Relaxed structures: R-3m CdCN2(01-12) on Fm-3m CaO(100)

2 cells of CdCN2(01-12) on 3 of CaO(100), with [2-1-10] along [011]; the film is strained by −3.6% and −4.1% in the plane and +5.1% along its normal. The learned potential PET-MAD placed the film on the substrate, for up to three pairs of terminations. DFT then relaxed up to 6 Å on each side of the interface, with the rest of the substrate held and the rest of the film rigid, and the same atoms of each slab alone.

The strained slab of R-3m CdCN2(01-12) alone (14 C, 14 Cd and 28 N atoms), relaxed in r2SCAN+rVV10:
56
Lattice="3.3892 0 0 0 10.1675 0 0 0 32" pbc="T T F"
N 0.002 0.709 6.607
N 0.002 5.793 6.607
C 0.001 4.697 7.136
C 0.001 9.781 7.136
Cd 1.696 2.068 7.225
Cd 1.696 7.152 7.225
N 0.001 3.576 7.666
N 0 8.66 7.666
N 1.694 1.728 9.533
N 1.694 6.811 9.533
C 1.694 0.656 10.124
Cd 0 3.209 10.067
C 1.694 5.74 10.124
Cd 3.389 8.293 10.068
N 1.694 4.663 10.709
N 1.694 9.747 10.709
N 3.386 2.693 12.4
N 3.386 7.777 12.4
C 0 1.647 13.032
Cd 1.696 4.193 13.029
C 0 6.731 13.032
Cd 1.696 9.277 13.029
N 0.004 0.598 13.661
N 0.004 5.682 13.661
N 1.691 3.834 15.366
N 1.691 8.918 15.366
Cd 0.001 0.251 15.995
C 1.694 2.788 15.998
Cd 0.001 5.334 15.995
C 1.694 7.872 15.998
N 1.699 1.739 16.627
N 1.699 6.823 16.627
N 3.386 4.976 18.331
N 3.386 10.059 18.331
Cd 1.696 1.392 18.96
C 0 3.93 18.963
Cd 1.696 6.476 18.96
C 0 9.013 18.963
N 0.004 2.88 19.593
N 0.004 7.964 19.593
N 1.692 0.922 21.283
N 1.692 6.005 21.283
Cd 0 2.37 21.923
C 1.694 4.925 21.857
Cd 0 7.454 21.923
C 1.694 10.009 21.857
N 1.699 3.849 22.436
N 1.699 8.933 22.436
N 3.387 2.031 24.34
N 3.387 7.115 24.34
Cd 1.695 3.534 24.756
Cd 1.695 8.618 24.756
C 0.001 0.907 24.858
C 0.001 5.991 24.858
N 0.002 4.887 25.368
N 0.002 9.971 25.368
